Relaxed structures: P42/nmc Nb4O5(100) on Fm-3m TaN(100)

3 cells of Nb4O5(100) on 10 of TaN(100), with [010] along [01-3]; the film is strained by +4.4% and −3.6% in the plane and −0.1% along its normal. The learned potential PET-MAD placed the film on the substrate, for up to three pairs of terminations. DFT then relaxed up to 6 Å on each side of the interface, with the rest of the substrate held and the rest of the film rigid, and the same atoms of each slab alone.

The interface (60 N, 48 Nb, 60 O and 60 Ta atoms), relaxed in r2SCAN+rVV10:
228
Lattice="3.1032 6.2063 0 -12.4126 6.2063 0 0 0 38.4" pbc="T T F"
N -3.381 3.003 6.623
N -0.277 3.003 6.623
N -9.587 6.106 6.623
N -6.484 6.106 6.623
N -3.381 6.106 6.623
N -0.277 6.106 6.623
N 2.826 6.106 6.623
N -9.587 9.209 6.623
N -6.484 9.209 6.623
N -3.381 9.209 6.623
Ta -1.831 1.448 6.985
Ta -8.037 4.551 6.985
Ta -4.934 4.551 6.985
Ta -1.831 4.551 6.985
Ta 1.273 4.551 6.985
Ta -11.14 7.654 6.985
Ta -8.037 7.654 6.985
Ta -4.934 7.654 6.985
Ta -1.831 7.654 6.985
Ta -8.037 10.757 6.985
Ta -3.341 3.025 8.91
Ta -0.238 3.025 8.91
Ta -9.547 6.128 8.91
Ta -6.444 6.128 8.91
Ta -3.341 6.128 8.91
Ta -0.238 6.128 8.91
Ta 2.865 6.128 8.91
Ta -9.547 9.231 8.91
Ta -6.444 9.231 8.91
Ta -3.341 9.231 8.91
N -1.789 1.476 9.161
N -7.995 4.58 9.161
N -4.892 4.58 9.161
N -1.789 4.579 9.161
N 1.314 4.579 9.161
N -11.098 7.683 9.161
N -7.995 7.683 9.161
N -4.892 7.683 9.161
N -1.789 7.683 9.161
N -7.995 10.786 9.161
N -3.404 3.011 11.165
N -0.301 3.011 11.165
N -9.61 6.114 11.165
N -6.507 6.114 11.165
N -3.404 6.114 11.165
N -0.301 6.114 11.165
N 2.802 6.114 11.165
N -9.61 9.217 11.165
N -6.507 9.217 11.165
N -3.404 9.217 11.165
Ta -1.844 1.462 11.376
Ta -8.05 4.565 11.376
Ta -4.947 4.565 11.376
Ta -1.844 4.565 11.376
Ta 1.259 4.565 11.376
Ta -11.154 7.668 11.376
Ta -8.05 7.668 11.376
Ta -4.947 7.668 11.376
Ta -1.844 7.668 11.376
Ta -8.05 10.771 11.376
Ta -9.326 9.304 13.335
Ta -9.277 12.384 13.347
Ta -3.227 3.049 13.367
Ta -0.017 3.039 13.366
Ta -9.328 6.134 13.384
Ta -6.328 6.11 13.384
Ta -3.124 6.062 13.357
Ta -0.241 6.104 13.357
Ta -6.233 9.283 13.375
Ta -3.221 9.3 13.361
N -1.654 1.462 13.503
N 1.499 4.665 13.518
N -10.844 7.73 13.633
N -4.721 7.654 13.572
N -1.707 7.734 13.637
N -1.639 4.466 13.71
N -4.75 4.59 13.672
N -7.805 7.734 13.661
N -7.783 10.822 13.722
N -7.848 4.588 13.754
N 0.008 3.124 15.605
Ta 1.504 4.903 15.63
N -3.156 6.082 15.586
N -0.193 6.144 15.564
N -6.434 6.164 15.62
N -6.258 9.177 15.625
N -9.48 9.387 15.566
Ta -1.652 1.515 15.656
N -3.295 3.039 15.679
N -9.408 6.104 15.71
N -12.358 6.191 15.664
Ta -4.761 7.554 15.738
Ta -10.877 7.719 15.802
N -3.204 9.221 15.764
Ta -1.721 4.501 15.907
Ta -4.785 4.689 15.879
Ta -1.669 7.658 15.86
Ta -7.957 7.757 15.859
Ta -7.907 4.549 16.023
Ta -7.811 10.695 15.958
N 1.553 4.704 17.682
Ta -0.202 6.062 17.709
Ta -0.062 3.288 17.824
Ta -6.218 5.962 17.825
Ta -9.335 9.142 17.753
Ta -0.454 0.392 17.875
Ta -2.861 2.732 17.919
Ta -3.149 6.217 17.859
N -10.971 7.737 17.905
N -4.724 7.67 17.903
Ta -6.314 9.074 17.946
N -4.501 4.512 17.994
N -7.922 7.489 18.041
N -1.657 7.859 17.976
Ta -9.582 5.932 18.075
Ta -3.327 9.398 18.11
N -8.269 10.95 18.143
N -1.772 4.569 18.293
N -0.89 2.05 19.249
N -6.724 4.748 19.5
Nb -9.723 11.054 19.832
Nb -11.226 8.161 19.932
O 0.843 4.159 20.006
O -3.041 6.468 19.963
Nb -7.483 6.776 20.016
Nb -1.396 7.945 20.025
O -6.924 8.841 19.983
Nb -3.254 4.391 20.056
Nb -5.472 10.307 20.15
Nb -1.753 1.843 21.171
Nb -5.782 4.05 21.246
O -1.685 4.052 21.316
O -5.788 6.312 21.344
O -0.342 6.725 21.321
Nb -9.866 6.176 21.364
O -9.871 8.36 21.443
O -4.431 8.949 21.398
O -8.489 10.988 21.375
O 1.901 6.093 21.662
O 0.136 2.529 21.873
Nb 0.179 4.775 21.894
Nb -3.945 7.012 21.939
O -2.176 8.316 21.938
O -3.998 4.782 21.966
O -8.06 6.989 22.047
Nb -7.993 9.095 22.049
O -6.317 10.437 22.078
O -2.469 2.291 23.108
O -6.635 4.489 23.222
Nb -9.494 11.343 23.228
Nb -2.427 4.614 23.275
O -10.867 6.553 23.288
Nb -6.516 6.722 23.3
Nb -1.175 7.121 23.273
Nb -10.739 8.781 23.283
Nb -5.259 9.249 23.319
O 0.223 2.678 24.727
O -3.902 4.76 24.704
Nb 0.276 4.86 24.667
O 1.99 6.221 24.696
O -8.039 6.828 24.711
Nb -3.865 6.943 24.664
O -2.135 8.281 24.698
Nb -8.02 9.042 24.695
O -6.275 10.363 24.734
Nb -1.651 1.957 25.22
Nb -5.788 4.026 25.22
O -1.595 4.145 25.188
Nb -9.926 6.095 25.22
O -5.733 6.214 25.188
O -0.269 6.802 25.19
O -9.87 8.283 25.188
O -4.407 8.871 25.19
O -8.544 10.939 25.19
Nb 1.032 2.185 26.6
Nb -3.106 4.254 26.6
O 1.165 4.428 26.602
Nb 2.872 5.878 26.601
Nb -7.243 6.323 26.6
O -2.972 6.497 26.602
Nb -1.265 7.947 26.601
O -7.11 8.565 26.602
Nb -5.403 10.016 26.601
Nb -1.639 1.95 27.919
Nb -5.776 4.019 27.919
Nb -9.914 6.087 27.919
O -1.624 4.138 28.033
O -5.761 6.207 28.033
O -0.28 6.828 28.031
O -9.899 8.276 28.033
O -4.417 8.897 28.031
O -8.555 10.965 28.031
O 0.222 2.699 28.486
O -3.915 4.768 28.486
Nb 0.249 4.884 28.548
O 1.98 6.216 28.486
O -8.053 6.837 28.486
Nb -3.888 6.953 28.548
O -2.158 8.285 28.486
Nb -8.026 9.022 28.548
O -6.296 10.354 28.486
O -2.596 2.426 29.853
O -6.734 4.495 29.853
O -10.871 6.564 29.853
Nb -2.437 4.666 29.957
Nb -6.574 6.735 29.957
Nb -1.191 7.164 29.956
Nb -10.712 8.804 29.957
Nb -5.328 9.233 29.956
Nb -9.466 11.302 29.956
Nb 0.205 4.908 31.198
Nb -3.932 6.976 31.198
Nb -8.07 9.045 31.198
O 0.19 2.574 31.258
O -3.947 4.643 31.258
O 2.061 6.312 31.262
O -8.085 6.712 31.258
O -2.076 8.381 31.262
O -6.214 10.45 31.262
Nb -1.659 1.958 31.45
Nb -5.797 4.027 31.45
Nb -9.935 6.096 31.45
O -1.59 4.022 31.763
O -5.728 6.091 31.763
O -0.163 6.874 31.763
O -9.865 8.159 31.763
O -4.301 8.942 31.763
O -8.438 11.011 31.763

The slab of Fm-3m TaN(100) alone (60 N and 60 Ta atoms), relaxed in r2SCAN+rVV10:
120
Lattice="3.1032 6.2063 0 -12.4126 6.2063 0 0 0 25.6" pbc="T T F"
N -3.381 3.003 7.028
N -0.277 3.003 7.028
N -9.587 6.106 7.028
N -6.484 6.106 7.028
N -3.381 6.106 7.028
N -0.277 6.106 7.028
N 2.826 6.106 7.028
N -9.587 9.209 7.028
N -6.484 9.209 7.028
N -3.381 9.209 7.028
Ta -1.831 1.448 7.389
Ta -8.037 4.551 7.389
Ta -4.934 4.551 7.389
Ta -1.831 4.551 7.389
Ta 1.273 4.551 7.389
Ta -11.14 7.654 7.389
Ta -8.037 7.654 7.389
Ta -4.934 7.654 7.389
Ta -1.831 7.654 7.389
Ta -8.037 10.757 7.389
Ta -3.341 3.025 9.314
Ta -0.238 3.025 9.314
Ta -9.547 6.128 9.314
Ta -6.444 6.128 9.314
Ta -3.341 6.128 9.314
Ta -0.238 6.128 9.314
Ta 2.865 6.128 9.314
Ta -9.547 9.231 9.314
Ta -6.444 9.231 9.314
Ta -3.341 9.231 9.314
N -1.789 1.476 9.565
N -7.995 4.58 9.565
N -4.892 4.58 9.565
N -1.789 4.579 9.565
N 1.314 4.579 9.565
N -11.098 7.683 9.565
N -7.995 7.683 9.565
N -4.892 7.683 9.565
N -1.789 7.683 9.565
N -7.995 10.786 9.565
N -3.404 3.011 11.569
N -0.301 3.011 11.569
N -9.61 6.114 11.569
N -6.507 6.114 11.569
N -3.404 6.114 11.569
N -0.301 6.114 11.569
N 2.802 6.114 11.569
N -9.61 9.217 11.569
N -6.507 9.217 11.569
N -3.404 9.217 11.569
Ta -1.844 1.462 11.78
Ta -8.05 4.565 11.78
Ta -4.947 4.565 11.78
Ta -1.844 4.565 11.78
Ta 1.259 4.565 11.78
Ta -11.154 7.668 11.78
Ta -8.05 7.668 11.78
Ta -4.947 7.668 11.78
Ta -1.844 7.668 11.78
Ta -8.05 10.771 11.78
Ta -6.15 3.142 13.748
Ta -3.05 3.135 13.746
Ta 0.057 3.147 13.744
Ta -12.358 6.238 13.742
Ta -9.252 6.248 13.746
Ta -6.152 6.235 13.75
Ta -3.047 6.245 13.743
Ta -6.151 9.346 13.742
Ta 0.055 6.24 13.751
Ta -9.255 9.341 13.752
N -1.504 1.585 14.041
N -7.723 4.689 14.049
N -4.607 4.688 14.05
N -10.827 7.792 14.046
N -4.614 7.792 14.045
N -7.713 10.895 14.044
N -1.516 4.688 14.05
N 1.593 4.689 14.056
N -7.712 7.791 14.054
N -1.514 7.793 14.051
N -3.14 3.057 16.018
N -0.041 3.12 16.019
N -9.35 6.225 16.019
N -6.246 6.17 16.025
N -3.151 6.213 16.015
N -0.051 6.203 16.025
N 3.059 6.17 16.006
N -9.359 9.286 16.029
N -6.256 9.3 16.01
N -3.152 9.32 16.02
Ta -1.565 1.539 16.239
Ta -7.832 4.644 16.247
Ta -4.668 4.643 16.247
Ta -1.625 4.641 16.244
Ta -10.945 7.735 16.241
Ta -4.712 7.756 16.24
Ta -7.792 10.859 16.24
Ta 1.513 4.658 16.256
Ta -7.779 7.755 16.254
Ta -1.613 7.758 16.251
Ta 0.004 0.02 18.176
Ta -6.181 3.137 18.177
Ta -3.102 3.14 18.179
Ta 0.033 3.161 18.18
Ta -6.207 6.234 18.18
Ta -3.075 6.241 18.181
Ta 0.007 6.22 18.178
Ta -9.272 6.251 18.178
Ta -9.303 9.335 18.18
Ta -6.195 9.335 18.179
N -1.545 1.588 18.543
N -7.748 4.672 18.573
N -4.65 4.696 18.575
N -1.549 4.674 18.58
N 1.571 4.688 18.601
N -10.859 7.777 18.558
N -7.747 7.796 18.595
N -4.642 7.782 18.559
N -1.532 7.784 18.581
N -7.743 10.895 18.556

The strained slab of P42/nmc Nb4O5(100) alone (48 Nb and 60 O atoms), relaxed in r2SCAN+rVV10:
108
Lattice="3.1032 6.2063 0 -12.4126 6.2063 0 0 0 25.6" pbc="T T F"
O -3.489 6.47 6.949
O 0.646 4.39 6.957
O -7.634 8.534 6.957
Nb 2.02 6.005 7.276
Nb -2.113 8.086 7.275
Nb -6.255 10.153 7.274
Nb 0.305 2.46 7.424
Nb -3.822 4.556 7.444
Nb -7.964 6.61 7.433
O -2.231 4.013 8.386
O -6.368 6.077 8.38
O -10.509 8.151 8.386
Nb -2.387 1.873 8.47
Nb -6.531 3.942 8.473
Nb -10.665 6.013 8.473
O -1.002 6.8 8.506
O -5.142 8.868 8.504
O -9.276 10.938 8.508
Nb -0.391 4.863 9.117
Nb -4.528 6.932 9.115
Nb -8.67 9.003 9.116
O -0.499 2.658 9.215
O -4.644 4.722 9.225
O 1.292 6.19 9.187
O -8.777 6.796 9.219
O -2.845 8.259 9.186
O -6.982 10.328 9.185
O -3.178 2.316 10.439
O -7.314 4.381 10.438
O -11.452 6.452 10.44
Nb 1.107 2.484 10.468
Nb -3.032 4.552 10.469
Nb 2.356 4.989 10.472
Nb -7.17 6.621 10.468
Nb -1.78 7.059 10.47
Nb -5.922 9.125 10.47
O -0.361 2.626 11.883
O -4.498 4.696 11.885
Nb -0.338 4.788 11.853
O 1.376 6.112 11.886
O -8.636 6.764 11.884
Nb -4.474 6.857 11.854
O -2.761 8.181 11.885
Nb -8.613 8.926 11.853
O -6.899 10.249 11.885
Nb -2.255 1.866 12.399
Nb -6.392 3.934 12.399
O -2.199 4.054 12.367
Nb -10.53 6.003 12.399
O -6.336 6.123 12.367
O -0.872 6.71 12.369
O -10.474 8.191 12.367
O -5.01 8.779 12.369
O -9.148 10.848 12.369
Nb 0.428 2.094 13.779
Nb -3.709 4.162 13.779
O 0.562 4.336 13.781
Nb 2.269 5.787 13.78
Nb -7.847 6.231 13.779
O -3.576 6.405 13.781
Nb -1.869 7.855 13.78
O -7.713 8.474 13.781
Nb -6.006 9.924 13.78
Nb -2.242 1.858 15.098
Nb -6.38 3.927 15.098
Nb -10.517 5.996 15.098
O -2.227 4.047 15.212
O -6.365 6.116 15.212
O -0.883 6.736 15.21
O -10.502 8.185 15.212
O -5.021 8.805 15.21
O -9.158 10.874 15.21
O -0.381 2.608 15.665
O -4.519 4.677 15.665
Nb -0.354 4.793 15.727
O 1.376 6.125 15.665
O -8.656 6.746 15.665
Nb -4.492 6.862 15.727
O -2.761 8.194 15.665
Nb -8.629 8.931 15.727
O -6.899 10.262 15.665
O -3.2 2.335 17.032
O -7.337 4.404 17.032
O -11.475 6.473 17.032
Nb 1.097 2.506 17.136
Nb -3.04 4.575 17.136
Nb 2.343 5.004 17.135
Nb -7.178 6.644 17.136
Nb -1.794 7.073 17.135
Nb -5.932 9.142 17.135
O -0.413 2.483 18.437
O -4.551 4.552 18.437
Nb -0.398 4.816 18.377
O 1.458 6.221 18.442
O -8.688 6.621 18.437
Nb -4.536 6.885 18.377
O -2.68 8.29 18.442
Nb -8.673 8.954 18.377
O -6.817 10.359 18.442
Nb -2.263 1.867 18.629
Nb -6.4 3.935 18.629
Nb -10.538 6.004 18.629
O -2.194 3.93 18.942
O -6.331 5.999 18.942
O -0.766 6.782 18.942
O -10.469 8.068 18.942
O -4.904 8.851 18.942
O -9.042 10.92 18.942

The interface (60 N, 48 Nb, 60 O and 60 Ta atoms), relaxed in r2SCAN+rVV10:
228
Lattice="3.1032 6.2063 0 -12.4126 6.2063 0 0 0 40.32" pbc="T T F"
N -3.381 3.003 6.917
N -0.277 3.003 6.917
N -9.587 6.106 6.917
N -6.484 6.106 6.917
N -3.381 6.106 6.917
N -0.277 6.106 6.917
N 2.826 6.106 6.917
N -9.587 9.209 6.917
N -6.484 9.209 6.917
N -3.381 9.209 6.917
Ta -1.831 1.448 7.278
Ta -8.037 4.551 7.278
Ta -4.934 4.551 7.278
Ta -1.831 4.551 7.278
Ta 1.273 4.551 7.278
Ta -11.14 7.654 7.278
Ta -8.037 7.654 7.278
Ta -4.934 7.654 7.278
Ta -1.831 7.654 7.278
Ta -8.037 10.757 7.278
Ta -3.341 3.025 9.203
Ta -0.238 3.025 9.203
Ta -9.547 6.128 9.203
Ta -6.444 6.128 9.203
Ta -3.341 6.128 9.203
Ta -0.238 6.128 9.203
Ta 2.865 6.128 9.203
Ta -9.547 9.231 9.203
Ta -6.444 9.231 9.203
Ta -3.341 9.231 9.203
N -1.789 1.476 9.454
N -7.995 4.58 9.454
N -4.892 4.58 9.454
N -1.789 4.579 9.454
N 1.314 4.579 9.454
N -11.098 7.683 9.454
N -7.995 7.683 9.454
N -4.892 7.683 9.454
N -1.789 7.683 9.454
N -7.995 10.786 9.454
N -3.404 3.011 11.458
N -0.301 3.011 11.458
N -9.61 6.114 11.458
N -6.507 6.114 11.458
N -3.404 6.114 11.458
N -0.301 6.114 11.458
N 2.802 6.114 11.458
N -9.61 9.217 11.458
N -6.507 9.217 11.458
N -3.404 9.217 11.458
Ta -1.844 1.462 11.669
Ta -8.05 4.565 11.669
Ta -4.947 4.565 11.669
Ta -1.844 4.565 11.669
Ta 1.259 4.565 11.669
Ta -11.154 7.668 11.669
Ta -8.05 7.668 11.669
Ta -4.947 7.668 11.669
Ta -1.844 7.668 11.669
Ta -8.05 10.771 11.669
Ta -9.312 6.208 13.645
Ta -6.278 6.21 13.634
Ta -0.271 6.208 13.647
Ta -9.352 9.364 13.637
Ta -0.039 0.039 13.681
Ta -3.331 2.926 13.659
Ta -0.063 2.937 13.693
Ta -3.254 6.156 13.719
Ta -6.255 9.369 13.66
Ta -3.266 9.356 13.686
N -1.725 4.483 13.767
N 1.393 4.681 13.813
N -1.71 1.456 13.889
N -10.806 7.738 13.88
N -7.806 7.807 13.923
N -4.769 4.614 13.975
N -7.834 4.693 14.032
N -1.849 7.739 13.987
N -4.786 7.765 13.968
N -7.808 10.884 13.962
N -0.24 6.122 15.839
N -0.338 3.041 15.868
N -3.282 3.171 15.88
Ta -1.816 4.691 15.897
N -6.362 6.121 15.899
N 2.962 6.158 15.87
N -9.446 6.27 15.903
N -9.323 9.298 15.935
N -6.304 9.272 15.925
N -3.312 9.263 15.943
Ta 1.371 4.501 15.989
N -3.29 6.215 16.041
Ta -11.037 7.825 16.034
Ta -1.864 1.46 16.101
Ta -4.895 4.637 16.25
Ta -7.819 7.673 16.155
Ta -4.842 7.672 16.24
Ta -1.648 7.824 16.201
Ta -7.802 10.85 16.188
Ta -7.947 4.653 16.253
Ta -0.072 3.034 17.972
N -1.695 4.518 18.004
Ta -0.039 5.991 18.018
Ta -0.114 0.094 18.101
Ta -6.24 3.214 18.226
N 1.485 4.614 18.22
Ta -9.397 6.061 18.16
N -10.976 7.629 18.239
Ta -9.624 9.178 18.171
N -1.665 1.508 18.341
Ta -3.29 2.856 18.285
Ta -6.366 6.339 18.298
N -1.809 7.507 18.299
N -7.918 7.818 18.297
N -4.771 7.869 18.344
N -7.999 10.799 18.337
N -4.606 4.689 18.409
N -7.792 4.666 18.539
Ta -3.074 5.974 18.845
Ta -6.337 9.659 18.97
O -12.315 6.372 20.131
O -6.117 3.139 20.221
O -3.485 2.48 20.349
O -6.347 6.821 20.344
O -10.16 9.273 20.282
O -2.056 5.307 20.405
Nb -8.703 10.629 20.471
Nb -0.449 6.671 20.632
Nb -4.5 7.985 20.55
Nb -7.197 7.937 21.743
Nb -5.98 10.707 21.706
Nb -4.979 2.632 21.798
Nb 1.096 3.879 21.809
O -0.427 2.462 21.884
Nb -3.178 6.074 21.859
O -8.738 6.555 21.874
Nb 2.346 6.576 21.888
O -4.618 4.634 22.031
O -3.451 2.338 23.236
O -7.598 4.359 23.2
Nb -0.371 6.332 23.209
Nb -4.59 8.394 23.243
O -10.355 9.092 23.238
Nb -8.646 10.456 23.212
O -2.091 4.968 23.28
O -11.731 6.426 23.299
O -6.265 7.044 23.293
O -5.775 2.919 23.732
Nb -1.554 3.03 23.743
O 0.17 4.365 23.703
O -9.885 4.947 23.689
Nb -9.807 7.129 23.732
O -8.128 8.483 23.672
O -1.628 0.856 23.788
Nb -5.715 5.099 23.768
O -3.979 6.505 23.81
Nb -4.256 2.806 25.138
Nb 1.132 3.246 25.139
Nb -8.412 4.861 25.13
O -1.304 6.791 25.131
O -5.482 8.858 25.14
O -9.563 10.886 25.112
Nb -0.118 0.748 25.162
Nb -2.986 5.322 25.152
Nb -7.177 7.38 25.15
O -1.631 0.84 26.547
O -5.768 2.909 26.547
Nb -1.568 3.029 26.514
O 0.145 4.391 26.547
O -9.906 4.977 26.547
Nb -5.705 5.098 26.514
O -3.993 6.46 26.547
Nb -9.843 7.166 26.514
O -8.13 8.529 26.547
O -3.456 2.309 27.042
O -7.594 4.378 27.042
O -2.13 4.965 27.044
O -11.732 6.446 27.042
O -6.268 7.034 27.044
O -10.405 9.103 27.044
Nb -0.409 6.327 27.074
Nb -4.547 8.396 27.074
Nb -8.684 10.464 27.074
O -0.676 2.583 28.448
Nb 1.016 4.036 28.448
O -4.813 4.652 28.448
Nb -3.121 6.104 28.448
Nb 2.281 6.562 28.446
O -8.951 6.721 28.448
Nb -7.259 8.173 28.448
Nb -1.857 8.631 28.446
Nb -5.994 10.7 28.446
O -3.45 2.296 29.83
O -7.587 4.365 29.83
O -2.112 4.972 29.831
O -11.725 6.433 29.83
O -6.249 7.041 29.831
O -10.387 9.11 29.831
Nb -0.448 6.347 29.852
Nb -4.586 8.416 29.852
Nb -8.724 10.485 29.852
O -1.62 0.85 30.363
O -5.758 2.919 30.363
Nb -1.59 3.044 30.385
O 0.151 4.379 30.365
O -9.895 4.988 30.363
Nb -5.728 5.113 30.385
O -3.987 6.448 30.365
Nb -9.865 7.182 30.385
O -8.124 8.517 30.365
O -1.471 6.855 31.729
O -5.609 8.924 31.729
O -9.746 10.992 31.729
Nb -0.209 0.653 31.778
Nb -4.346 2.722 31.778
Nb 1.138 3.347 31.785
Nb -8.484 4.791 31.778
Nb -2.999 5.416 31.785
Nb -7.137 7.484 31.785
Nb -1.362 2.928 33.057
Nb -5.5 4.997 33.057
Nb -9.637 7.066 33.057
O -1.29 1.051 33.368
O -5.427 3.12 33.368
O 0.192 3.965 33.395
O -9.565 5.189 33.368
O -3.946 6.034 33.395
O -8.084 8.103 33.395

The strained slab of P42/nmc Nb4O5(100) alone (48 Nb and 60 O atoms), relaxed in r2SCAN+rVV10:
108
Lattice="3.1032 6.2063 0 -12.4126 6.2063 0 0 0 26.88" pbc="T T F"
O -3.743 2.151 6.949
O -7.88 4.22 6.949
O -12.017 6.289 6.949
O -2.179 5.275 6.95
O -6.317 7.344 6.95
O -10.454 9.412 6.951
Nb -0.676 6.45 7.149
Nb -4.813 8.519 7.15
Nb -8.952 10.588 7.149
Nb -0.748 0.43 8.478
Nb -4.886 2.499 8.478
Nb 0.994 3.911 8.478
Nb -9.023 4.567 8.478
Nb -3.144 5.98 8.478
Nb -7.282 8.049 8.478
O -0.502 2.483 8.553
O -4.639 4.552 8.553
O -8.777 6.62 8.553
Nb -0.401 6.312 9.794
Nb -4.539 8.381 9.794
Nb -8.676 10.45 9.794
O -3.483 2.292 9.899
O -7.621 4.361 9.899
O -2.137 4.983 9.899
O -11.758 6.43 9.899
O -6.275 7.052 9.899
O -10.412 9.121 9.899
O -1.648 0.87 10.412
O -5.786 2.939 10.412
Nb -1.58 3.023 10.416
O 0.101 4.368 10.411
O -9.923 5.008 10.412
Nb -5.718 5.092 10.416
O -4.036 6.437 10.411
Nb -9.855 7.16 10.417
O -8.174 8.506 10.411
Nb -0.154 0.723 11.798
Nb -4.292 2.792 11.798
Nb 1.115 3.261 11.798
Nb -8.429 4.861 11.798
Nb -3.023 5.33 11.798
O -1.345 6.784 11.785
Nb -7.16 7.399 11.798
O -5.483 8.852 11.785
O -9.62 10.921 11.785
O -1.659 0.844 13.201
O -5.797 2.912 13.201
Nb -1.596 3.033 13.168
O 0.116 4.395 13.201
O -9.934 4.981 13.201
Nb -5.734 5.102 13.168
O -4.021 6.464 13.201
Nb -9.871 7.17 13.168
O -8.159 8.533 13.201
O -3.485 2.313 13.696
O -7.622 4.381 13.696
O -2.159 4.969 13.698
Nb -0.438 6.331 13.729
O -11.76 6.45 13.696
O -6.296 7.038 13.698
Nb -4.575 8.399 13.729
O -10.434 9.107 13.698
Nb -8.713 10.468 13.729
O -0.704 2.587 15.102
Nb 0.988 4.039 15.102
O -4.842 4.656 15.102
Nb -3.15 6.108 15.102
Nb 2.252 6.566 15.1
O -8.979 6.725 15.102
Nb -7.287 8.177 15.102
Nb -1.885 8.635 15.1
Nb -6.023 10.704 15.1
O -3.478 2.3 16.484
O -7.616 4.369 16.484
O -2.14 4.976 16.485
O -11.753 6.437 16.484
Nb -0.477 6.351 16.506
O -6.278 7.045 16.485
Nb -4.614 8.42 16.506
O -10.415 9.114 16.485
Nb -8.752 10.489 16.506
O -1.649 0.854 17.018
O -5.786 2.923 17.018
Nb -1.619 3.048 17.039
O 0.122 4.383 17.02
O -9.924 4.992 17.018
Nb -5.756 5.117 17.039
O -4.015 6.452 17.02
Nb -9.894 7.185 17.039
O -8.153 8.521 17.02
Nb -0.237 0.657 18.433
Nb -4.375 2.726 18.433
Nb 1.11 3.351 18.439
Nb -8.512 4.795 18.433
Nb -3.028 5.42 18.439
O -1.5 6.859 18.383
Nb -7.166 7.488 18.439
O -5.637 8.928 18.383
O -9.775 10.996 18.383
Nb -1.391 2.932 19.712
Nb -5.528 5.001 19.712
Nb -9.666 7.07 19.712
O -1.318 1.055 20.022
O -5.456 3.124 20.022
O 0.163 3.969 20.05
O -9.593 5.193 20.022
O -3.974 6.038 20.05
O -8.112 8.107 20.05
